Relaxed structures from a DFT study of these cases:
- the reaction C2H5O* + H2 → EtOH + H* at a full inhibitor layer of ethanol (bound by EtOH + OH* → C2H5O* + H2O; 5.4 per nm²) on amorphous Al2O3 with 7.2 OH per nm²
- H2 adsorbed on a full inhibitor layer of ethanol (bound by EtOH + OH* → C2H5O* + H2O; 5.4 per nm²) on amorphous Al2O3 with 7.2 OH per nm²

They can include metastable forms and reference structures, such as a clean host or a free molecule. Learned potentials proposed many of the starting structures, and made any amorphous part.

A slab (Al36C12H38O61), relaxed in r2SCAN+rVV10 with the first 52 atoms held:
147
Lattice="10.3634 0 0 -0.0736 10.699 0 0 0 30" pbc="T T F"
H 0.559 4.656 6
H 9.607 0.713 6.199
H 5.632 10.403 6.731
O 0.467 5.129 6.829
O 9.748 10.666 6.761
H 9.216 6.821 7.071
O 5.081 10.394 7.52
H 5.85 3.325 7.611
H 1.074 0.032 7.696
O 8.667 6.339 7.703
O 9.895 2.857 7.856
O 7.309 9.059 7.923
O 7.394 1.112 8.008
O 5.21 2.731 8.013
O 2.407 3.369 8.13
Al 9.449 4.684 8.081
Al 1.776 5.05 8.104
O 2.843 6.349 8.106
Al 8.641 10.293 8.097
O 1.708 0.529 8.281
Al 1.059 2.227 8.485
Al 5.694 1.061 8.626
O 7.882 4.029 8.639
O 9.609 8.793 8.656
Al 8.473 2.212 8.85
Al 5.698 9.097 8.78
Al 8.071 7.672 8.858
O 3.776 9.044 9.201
Al 3.864 3.176 9.336
O 0.419 4.942 9.326
O 9.387 0.712 9.424
Al 3.141 7.388 9.432
O 4.031 1.361 9.509
O 6.329 7.542 9.528
Al 2.936 10.63 9.5
O 5.972 10.427 9.972
Al 6.879 4.149 10.114
O 0.801 2.328 10.245
O 5.134 4.168 10.174
Al 10.305 8.272 10.16
O 1.593 7.613 10.329
O 9.011 7.104 10.36
O 7.605 2.534 10.503
O 2.728 4.054 10.619
Al 0.226 0.58 10.739
O 4.096 6.629 10.674
Al 0.954 4.024 10.781
O 1.936 10.629 10.955
O 7.274 5.504 11.122
Al 5.875 6.843 11.183
O 9.971 9.604 11.252
Al 4.009 4.947 11.604
Al 5.877 10.111 11.638
Al 8.894 5.924 11.7
O 10.088 4.573 11.963
Al 7.997 1.814 12.095
Al 2.004 7.278 12.083
O 9.714 1.302 12.2
O 6.37 8.455 12.212
O 4.381 10.563 12.484
O 6.866 0.539 12.601
O 2.491 5.644 12.593
O 5.238 5.963 12.613
O 0.309 7.453 12.691
Al 2.548 10.425 12.693
O 4.477 3.58 12.757
Al 10.107 9.158 12.908
O 7.559 3.122 13.147
O 2.753 8.551 13.052
O 2.282 1.483 13.306
O 8.654 5.956 13.503
O 0.894 10.264 13.534
Al 0.35 1.247 13.73
Al 3.503 2.567 13.785
Al 5.984 3.365 13.774
Al 9.755 4.375 13.85
Al 7.094 8.542 13.9
Al 5.385 0.26 14.009
O 8.839 8.613 13.967
Al 2.292 5.42 14.331
Al 5.14 6.183 14.309
O 0.156 2.886 14.354
O 5.053 1.927 14.486
Al 9.976 7.073 14.458
O 0.598 5.538 14.592
O 6.512 7.155 14.785
O 6.601 10.003 14.833
O 2.924 3.845 14.932
O 6.014 4.74 14.908
O 3.516 6.63 14.865
Al 2.839 8.383 14.916
O 3.84 10.057 14.863
O 9.383 0.83 14.955
Al 7.639 5.636 15.042
O 1.005 8.072 15.194
O 8.617 4.177 15.32
Al 9.221 2.537 15.716
Al 8.047 0.034 15.755
H 3.716 10.255 15.804
O 8.874 6.725 15.913
H 0.928 8.259 16.141
O 7.568 1.713 16.287
C 2.72 3.435 16.332
H 3.31 2.522 16.467
H 1.664 3.204 16.474
H 5.986 2.955 16.702
O 2.938 8.583 16.696
H 5.208 0.622 17.101
H 4.244 4.764 17.095
H 4.969 8.824 17.091
O 8.364 9.695 17.067
C 6.627 2.241 17.224
O 10.144 2.616 17.194
H 2.597 5.42 17.193
H 9.837 5.411 17.19
C 9.274 6.35 17.234
C 3.198 4.509 17.275
H 4.306 7.24 17.469
C 4.07 8.316 17.485
H -0.062 9.121 17.501
H 9.92 7.134 17.639
H 10.077 0.138 17.657
H 7.403 5.386 17.721
C 9.543 9.853 17.823
C 5.798 1.147 17.858
H 7.176 2.791 17.994
C 8.033 6.208 18.089
H 7.457 7.136 18.064
H 3.102 4.145 18.3
H 6.428 0.41 18.359
C 9.76 2.587 18.535
H 5.105 1.572 18.587
H 9.03 1.783 18.724
H 9.263 3.53 18.822
C 3.83 8.756 18.916
H 3.622 9.828 18.955
H 8.29 5.971 19.123
H 1.121 1.454 19.155
H 1.299 3.206 19.335
H 2.966 8.231 19.33
C 9.274 9.642 19.299
C 0.601 2.373 19.434
H 4.7 8.548 19.544
H 8.86 8.648 19.475
H 8.555 10.377 19.667
H 10.195 9.743 19.879
H 0.302 2.299 20.482

A slab (Al36C12H40O61), relaxed in r2SCAN+rVV10 with the first 52 atoms held:
149
Lattice="10.3634 0 0 -0.0736 10.699 0 0 0 30" pbc="T T F"
H 0.559 4.656 6
H 9.607 0.713 6.199
H 5.632 10.403 6.731
O 0.467 5.129 6.829
O 9.748 10.666 6.761
H 9.216 6.821 7.071
O 5.081 10.394 7.52
H 5.85 3.325 7.611
H 1.074 0.032 7.696
O 8.667 6.339 7.703
O 9.895 2.857 7.856
O 7.309 9.059 7.923
O 7.394 1.112 8.008
O 5.21 2.731 8.013
O 2.407 3.369 8.13
Al 9.449 4.684 8.081
Al 1.776 5.05 8.104
O 2.843 6.349 8.106
Al 8.641 10.293 8.097
O 1.708 0.529 8.281
Al 1.059 2.227 8.485
Al 5.694 1.061 8.626
O 7.882 4.029 8.639
O 9.609 8.793 8.656
Al 8.473 2.212 8.85
Al 5.698 9.097 8.78
Al 8.071 7.672 8.858
O 3.776 9.044 9.201
Al 3.864 3.176 9.336
O 0.419 4.942 9.326
O 9.387 0.712 9.424
Al 3.141 7.388 9.432
O 4.031 1.361 9.509
O 6.329 7.542 9.528
Al 2.936 10.63 9.5
O 5.972 10.427 9.972
Al 6.879 4.149 10.114
O 0.801 2.328 10.245
O 5.134 4.168 10.174
Al 10.305 8.272 10.16
O 1.593 7.613 10.329
O 9.011 7.104 10.36
O 7.605 2.534 10.503
O 2.728 4.054 10.619
Al 0.226 0.58 10.739
O 4.096 6.629 10.674
Al 0.954 4.024 10.781
O 1.936 10.629 10.955
O 7.274 5.504 11.122
Al 5.875 6.843 11.183
O 9.971 9.604 11.252
Al 4.009 4.947 11.604
Al 5.876 10.114 11.638
Al 8.896 5.927 11.701
O 10.09 4.576 11.966
Al 8.001 1.817 12.097
Al 2.003 7.274 12.085
O 9.717 1.3 12.199
O 6.372 8.454 12.204
O 4.377 10.563 12.481
O 6.863 0.547 12.593
O 2.49 5.64 12.595
O 5.228 5.971 12.62
O 0.3 7.44 12.681
Al 2.548 10.416 12.685
O 4.495 3.579 12.752
Al 10.113 9.15 12.903
O 2.748 8.544 13.063
O 7.581 3.119 13.171
O 2.281 1.475 13.294
O 8.649 5.947 13.51
O 0.898 10.256 13.535
Al 0.36 1.246 13.723
Al 3.514 2.552 13.757
Al 5.994 3.351 13.79
Al 9.745 4.38 13.855
Al 7.091 8.528 13.892
Al 5.388 0.246 14.013
O 8.84 8.613 13.959
O 0.144 2.887 14.342
Al 2.286 5.405 14.329
Al 5.125 6.176 14.319
O 5.051 1.917 14.475
Al 9.966 7.077 14.46
O 0.596 5.551 14.604
O 6.497 7.15 14.782
O 6.622 9.993 14.813
O 2.909 3.821 14.903
O 6.011 4.732 14.918
O 3.491 6.617 14.895
Al 2.85 8.388 14.936
O 3.905 10.02 14.873
O 9.406 0.817 14.955
Al 7.63 5.633 15.052
O 0.981 8.092 15.214
O 8.635 4.189 15.36
Al 8.061 0.015 15.735
Al 9.205 2.522 15.703
H 3.936 10.079 15.848
O 8.838 6.762 15.891
H 0.708 8.71 15.904
O 7.536 1.692 16.23
H 3.114 2.347 16.331
C 2.65 3.334 16.264
H 1.574 3.207 16.375
H 1.853 0.154 16.582
H 1.32 0.674 16.667
O 3.08 8.719 16.677
H 4.94 1.161 16.924
H 4.315 4.403 17.12
O 8.333 9.679 17.06
O 10.061 2.437 17.221
H 6.441 3.099 17.232
C 3.245 4.266 17.285
H 2.761 5.244 17.261
H 9.888 5.711 17.316
C 9.19 6.55 17.253
C 6.824 2.087 17.403
H 9.683 7.449 17.626
C 5.688 1.137 17.719
H 7.439 5.364 17.699
H 1.863 7.389 17.69
H 6.055 0.114 17.832
C 2.808 7.949 17.809
H 10.186 9.34 17.909
H 9.72 0.31 17.974
C 7.932 6.281 18.05
H 7.245 7.123 17.951
H 3.599 7.198 17.957
H 0.543 4.087 18.124
C 9.294 9.974 18.052
H 7.529 2.128 18.242
C 10.192 3.272 18.329
H 3.092 3.847 18.282
H 9.239 3.766 18.578
H 5.202 1.428 18.653
H 1.928 9.574 18.927
C 2.721 8.832 19.042
H 8.161 6.13 19.107
H 3.664 9.364 19.186
H 1.252 1.974 19.298
C 8.732 9.724 19.439
C 0.32 2.493 19.538
H 8.38 8.696 19.536
H 7.887 10.389 19.633
H 9.951 1.742 19.839
H 2.516 8.239 19.936
H 9.494 9.904 20.202
H 0.499 3.159 20.385

A slab (Al36C12H40O61), relaxed in r2SCAN+rVV10 with the first 52 atoms held:
149
Lattice="10.3634 0 0 -0.0736 10.699 0 0 0 30" pbc="T T F"
H 0.559 4.656 6
H 9.607 0.713 6.199
H 5.632 10.403 6.731
O 0.467 5.129 6.829
O 9.748 10.666 6.761
H 9.216 6.821 7.071
O 5.081 10.394 7.52
H 5.85 3.325 7.611
H 1.074 0.032 7.696
O 8.667 6.339 7.703
O 9.895 2.857 7.856
O 7.309 9.059 7.923
O 7.394 1.112 8.008
O 5.21 2.731 8.013
O 2.407 3.369 8.13
Al 9.449 4.684 8.081
Al 1.776 5.05 8.104
O 2.843 6.349 8.106
Al 8.641 10.293 8.097
O 1.708 0.529 8.281
Al 1.059 2.227 8.485
Al 5.694 1.061 8.626
O 7.882 4.029 8.639
O 9.609 8.793 8.656
Al 8.473 2.212 8.85
Al 5.698 9.097 8.78
Al 8.071 7.672 8.858
O 3.776 9.044 9.201
Al 3.864 3.176 9.336
O 0.419 4.942 9.326
O 9.387 0.712 9.424
Al 3.141 7.388 9.432
O 4.031 1.361 9.509
O 6.329 7.542 9.528
Al 2.936 10.63 9.5
O 5.972 10.427 9.972
Al 6.879 4.149 10.114
O 0.801 2.328 10.245
O 5.134 4.168 10.174
Al 10.305 8.272 10.16
O 1.593 7.613 10.329
O 9.011 7.104 10.36
O 7.605 2.534 10.503
O 2.728 4.054 10.619
Al 0.226 0.58 10.739
O 4.096 6.629 10.674
Al 0.954 4.024 10.781
O 1.936 10.629 10.955
O 7.274 5.504 11.122
Al 5.875 6.843 11.183
O 9.971 9.604 11.252
Al 4.009 4.947 11.604
Al 5.878 10.111 11.639
Al 8.896 5.927 11.7
O 10.086 4.57 11.963
Al 7.999 1.814 12.095
Al 2.002 7.28 12.082
O 9.718 1.306 12.203
O 6.373 8.455 12.213
O 4.383 10.558 12.494
O 6.874 0.535 12.596
O 2.489 5.647 12.584
O 5.234 5.966 12.617
O 0.301 7.442 12.672
Al 2.549 10.425 12.682
O 4.462 3.588 12.781
Al 10.117 9.15 12.906
O 7.566 3.126 13.146
O 2.749 8.551 13.058
O 2.293 1.476 13.305
O 8.65 5.951 13.505
O 0.898 10.265 13.533
Al 0.361 1.254 13.726
Al 3.51 2.552 13.817
Al 5.988 3.365 13.771
Al 9.75 4.375 13.847
Al 7.1 8.539 13.901
Al 5.399 0.241 14.018
O 8.847 8.609 13.965
Al 2.29 5.409 14.313
Al 5.135 6.18 14.316
O 0.168 2.894 14.358
O 5.08 1.915 14.472
Al 9.965 7.07 14.452
O 0.599 5.548 14.583
O 6.512 7.152 14.782
O 6.641 10.008 14.835
O 2.897 3.835 14.943
O 6.012 4.736 14.913
O 3.5 6.613 14.881
Al 2.851 8.382 14.925
O 3.92 10.001 14.9
O 9.424 0.833 14.977
Al 7.636 5.632 15.049
O 0.986 8.086 15.18
O 8.625 4.177 15.327
Al 9.244 2.544 15.732
Al 8.077 0.038 15.759
O 8.867 6.727 15.913
H 3.952 10.061 15.873
H 0.749 8.615 15.953
H 2.037 1.529 16.186
O 7.594 1.712 16.294
C 2.61 3.598 16.368
H 3.777 1.792 16.517
H 1.584 3.917 16.558
C 2.765 2.144 16.719
H 5.885 2.798 16.656
O 3.034 8.64 16.687
H 3.316 4.221 16.925
O 8.431 9.691 17.058
C 6.644 2.247 17.218
O 10.139 2.622 17.229
H 9.906 5.457 17.173
C 9.311 6.377 17.225
H 5.474 0.44 17.429
H 1.99 7.03 17.466
H 5.405 8.595 17.464
H 6.142 8.71 17.501
H 9.944 7.185 17.601
H 0.013 9.207 17.565
H 10.06 0.212 17.716
H 3.739 6.976 17.681
C 2.873 7.66 17.675
H 2.561 2.013 17.78
H 7.478 5.374 17.769
H 7.159 2.966 17.86
C 9.57 9.904 17.858
C 6.006 1.163 18.054
C 8.108 6.2 18.124
H 7.515 7.113 18.14
C 9.684 2.699 18.546
H 6.754 0.61 18.623
H 5.284 1.598 18.749
H 9.17 3.657 18.731
H 8.948 1.907 18.763
C 2.73 8.301 19.041
H 8.415 5.954 19.143
H 1.876 8.981 19.05
H 3.624 8.879 19.282
C 9.258 9.667 19.324
H 0.961 1.599 19.418
H 1.209 3.354 19.364
C 0.468 2.568 19.532
H 8.887 8.653 19.479
H 8.49 10.363 19.669
H 2.582 7.547 19.818
H 10.148 9.811 19.941
H 0.109 2.649 20.561

A slab (Al36C12H38O61), relaxed in r2SCAN+rVV10 with the first 52 atoms held:
147
Lattice="10.3634 0 0 -0.0736 10.699 0 0 0 30" pbc="T T F"
H 0.559 4.656 6
H 9.607 0.713 6.199
H 5.632 10.403 6.731
O 0.467 5.129 6.829
O 9.748 10.666 6.761
H 9.216 6.821 7.071
O 5.081 10.394 7.52
H 5.85 3.325 7.611
H 1.074 0.032 7.696
O 8.667 6.339 7.703
O 9.895 2.857 7.856
O 7.309 9.059 7.923
O 7.394 1.112 8.008
O 5.21 2.731 8.013
O 2.407 3.369 8.13
Al 9.449 4.684 8.081
Al 1.776 5.05 8.104
O 2.843 6.349 8.106
Al 8.641 10.293 8.097
O 1.708 0.529 8.281
Al 1.059 2.227 8.485
Al 5.694 1.061 8.626
O 7.882 4.029 8.639
O 9.609 8.793 8.656
Al 8.473 2.212 8.85
Al 5.698 9.097 8.78
Al 8.071 7.672 8.858
O 3.776 9.044 9.201
Al 3.864 3.176 9.336
O 0.419 4.942 9.326
O 9.387 0.712 9.424
Al 3.141 7.388 9.432
O 4.031 1.361 9.509
O 6.329 7.542 9.528
Al 2.936 10.63 9.5
O 5.972 10.427 9.972
Al 6.879 4.149 10.114
O 0.801 2.328 10.245
O 5.134 4.168 10.174
Al 10.305 8.272 10.16
O 1.593 7.613 10.329
O 9.011 7.104 10.36
O 7.605 2.534 10.503
O 2.728 4.054 10.619
Al 0.226 0.58 10.739
O 4.096 6.629 10.674
Al 0.954 4.024 10.781
O 1.936 10.629 10.955
O 7.274 5.504 11.122
Al 5.875 6.843 11.183
O 9.971 9.604 11.252
Al 4.009 4.947 11.604
Al 5.881 10.109 11.637
Al 8.896 5.926 11.7
O 10.086 4.571 11.964
Al 7.999 1.814 12.095
Al 2.002 7.28 12.081
O 9.718 1.305 12.202
O 6.374 8.453 12.212
O 4.385 10.562 12.482
O 6.876 0.532 12.598
O 2.489 5.647 12.585
O 5.233 5.967 12.617
O 0.302 7.445 12.675
Al 2.554 10.426 12.686
O 4.459 3.59 12.781
Al 10.117 9.153 12.906
O 7.565 3.126 13.146
O 2.751 8.55 13.056
O 2.289 1.481 13.301
O 8.649 5.952 13.504
O 0.9 10.265 13.536
Al 0.36 1.255 13.726
Al 3.507 2.554 13.817
Al 5.986 3.367 13.77
Al 9.749 4.375 13.849
Al 7.099 8.537 13.901
Al 5.4 0.246 14.01
O 8.847 8.612 13.965
Al 2.289 5.409 14.315
Al 5.131 6.181 14.317
O 0.163 2.893 14.359
O 5.079 1.917 14.468
Al 9.969 7.07 14.452
O 0.598 5.547 14.585
O 6.505 7.154 14.785
O 6.633 10.003 14.837
O 2.896 3.836 14.945
O 6.01 4.737 14.912
O 3.497 6.616 14.886
Al 2.853 8.388 14.922
O 3.898 10.031 14.87
O 9.419 0.833 14.973
Al 7.632 5.632 15.045
O 0.991 8.083 15.189
O 8.621 4.178 15.329
Al 9.234 2.542 15.73
Al 8.077 0.029 15.757
H 3.899 10.108 15.843
O 8.861 6.733 15.902
H 0.746 8.625 15.95
H 2.05 1.517 16.173
O 7.586 1.7 16.293
C 2.591 3.595 16.367
H 3.777 1.802 16.542
H 1.56 3.902 16.544
C 2.758 2.142 16.721
H 5.847 2.733 16.665
O 3.067 8.692 16.668
H 3.282 4.226 16.934
O 8.444 9.691 17.059
C 6.617 2.195 17.222
O 10.127 2.619 17.229
H 9.838 5.498 17.241
C 9.249 6.423 17.24
H 5.516 0.337 17.393
H 1.923 7.244 17.609
H 9.871 7.237 17.618
H 0.036 9.225 17.551
H 10.067 0.226 17.709
H 7.39 5.442 17.735
H 3.67 7.045 17.749
C 2.87 7.801 17.729
H 2.53 2.009 17.778
H 7.109 2.917 17.88
C 9.586 9.914 17.85
C 6.007 1.075 18.035
H 7.413 7.201 18.032
C 8.002 6.284 18.086
C 9.66 2.725 18.54
H 6.769 0.547 18.61
H 5.256 1.471 18.722
H 9.129 3.681 18.695
H 8.934 1.928 18.771
C 2.854 8.555 19.045
H 2.061 9.307 19.04
H 8.255 6.078 19.128
H 3.806 9.07 19.193
C 9.291 9.67 19.319
H 1.17 3.427 19.352
H 0.944 1.672 19.453
C 0.438 2.637 19.537
H 8.919 8.656 19.473
H 8.529 10.366 19.677
H 2.689 7.88 19.888
H 10.189 9.808 19.925
H 0.071 2.742 20.561

A slab (Al36C10H34O60), relaxed in r2SCAN+rVV10 with the first 52 atoms held:
140
Lattice="10.3634 0 0 -0.0736 10.699 0 0 0 30" pbc="T T F"
H 0.559 4.656 6
H 9.607 0.713 6.199
H 5.632 10.403 6.731
O 0.467 5.129 6.829
O 9.748 10.666 6.761
H 9.216 6.821 7.071
O 5.081 10.394 7.52
H 5.85 3.325 7.611
H 1.074 0.032 7.696
O 8.667 6.339 7.703
O 9.895 2.857 7.856
O 7.309 9.059 7.923
O 7.394 1.112 8.008
O 5.21 2.731 8.013
O 2.407 3.369 8.13
Al 9.449 4.684 8.081
Al 1.776 5.05 8.104
O 2.843 6.349 8.106
Al 8.641 10.293 8.097
O 1.708 0.529 8.281
Al 1.059 2.227 8.485
Al 5.694 1.061 8.626
O 7.882 4.029 8.639
O 9.609 8.793 8.656
Al 8.473 2.212 8.85
Al 5.698 9.097 8.78
Al 8.071 7.672 8.858
O 3.776 9.044 9.201
Al 3.864 3.176 9.336
O 0.419 4.942 9.326
O 9.387 0.712 9.424
Al 3.141 7.388 9.432
O 4.031 1.361 9.509
O 6.329 7.542 9.528
Al 2.936 10.63 9.5
O 5.972 10.427 9.972
Al 6.879 4.149 10.114
O 0.801 2.328 10.245
O 5.134 4.168 10.174
Al 10.305 8.272 10.16
O 1.593 7.613 10.329
O 9.011 7.104 10.36
O 7.605 2.534 10.503
O 2.728 4.054 10.619
Al 0.226 0.58 10.739
O 4.096 6.629 10.674
Al 0.954 4.024 10.781
O 1.936 10.629 10.955
O 7.274 5.504 11.122
Al 5.875 6.843 11.183
O 9.971 9.604 11.252
Al 4.009 4.947 11.604
Al 5.879 10.108 11.64
Al 8.894 5.93 11.7
O 10.085 4.572 11.961
Al 7.994 1.811 12.093
Al 2.002 7.28 12.082
O 9.719 1.313 12.195
O 6.373 8.453 12.214
O 4.383 10.558 12.492
O 6.877 0.53 12.593
O 2.485 5.646 12.582
O 5.234 5.965 12.615
O 0.3 7.441 12.675
Al 2.553 10.42 12.683
O 4.448 3.595 12.799
Al 10.114 9.148 12.905
O 2.748 8.549 13.06
O 7.551 3.113 13.152
O 2.292 1.477 13.307
O 8.65 5.944 13.506
O 0.897 10.264 13.527
Al 0.378 1.256 13.702
Al 3.501 2.556 13.839
Al 5.977 3.36 13.787
Al 9.758 4.385 13.836
Al 7.098 8.544 13.908
Al 5.384 0.242 14.024
O 8.845 8.604 13.962
O 0.185 2.899 14.34
Al 2.291 5.41 14.314
Al 5.134 6.181 14.315
O 5.069 1.914 14.484
Al 9.965 7.072 14.458
O 0.598 5.548 14.585
O 6.507 7.154 14.782
O 6.633 10.016 14.834
O 9.409 0.847 14.937
O 6.011 4.738 14.915
O 3.499 6.614 14.879
Al 2.851 8.383 14.93
O 3.9 10.015 14.894
O 2.884 3.838 14.964
Al 7.629 5.622 15.046
O 0.984 8.086 15.188
O 8.618 4.152 15.316
Al 9.267 2.533 15.669
Al 8.058 0.086 15.755
O 8.857 6.717 15.902
H 3.927 10.082 15.867
H 0.757 8.595 15.977
H 2.252 1.486 16.205
H 7.544 1.632 16.221
C 2.527 3.619 16.379
H 1.465 3.837 16.489
O 3.048 8.653 16.682
H 3.879 1.975 16.764
C 2.814 2.205 16.81
H 3.12 4.335 16.954
O 8.418 9.746 17.052
O 9.987 2.522 17.242
H 9.781 5.491 17.285
C 9.218 6.432 17.254
H 1.98 7.092 17.529
H 9.859 7.236 17.621
H -0.023 9.242 17.619
H 7.309 5.536 17.727
H 3.733 7.003 17.707
C 2.884 7.705 17.7
H 10.033 0.253 17.766
H 2.464 2.08 17.834
C 9.533 9.948 17.89
H 7.408 7.292 18.017
C 7.955 6.35 18.082
H 8.629 3.651 18.325
C 9.338 2.818 18.451
H 8.742 1.956 18.788
C 2.783 8.389 19.05
H 8.184 6.135 19.128
H 1.932 9.072 19.067
H 0.581 4.042 19.212
H 3.687 8.968 19.244
C 9.166 9.715 19.343
C -0.011 3.176 19.52
H 8.813 8.694 19.498
H 8.367 10.396 19.641
H 0.672 2.339 19.688
H 2.659 7.658 19.852
H 10.028 9.886 19.994
H 9.861 3.412 20.466
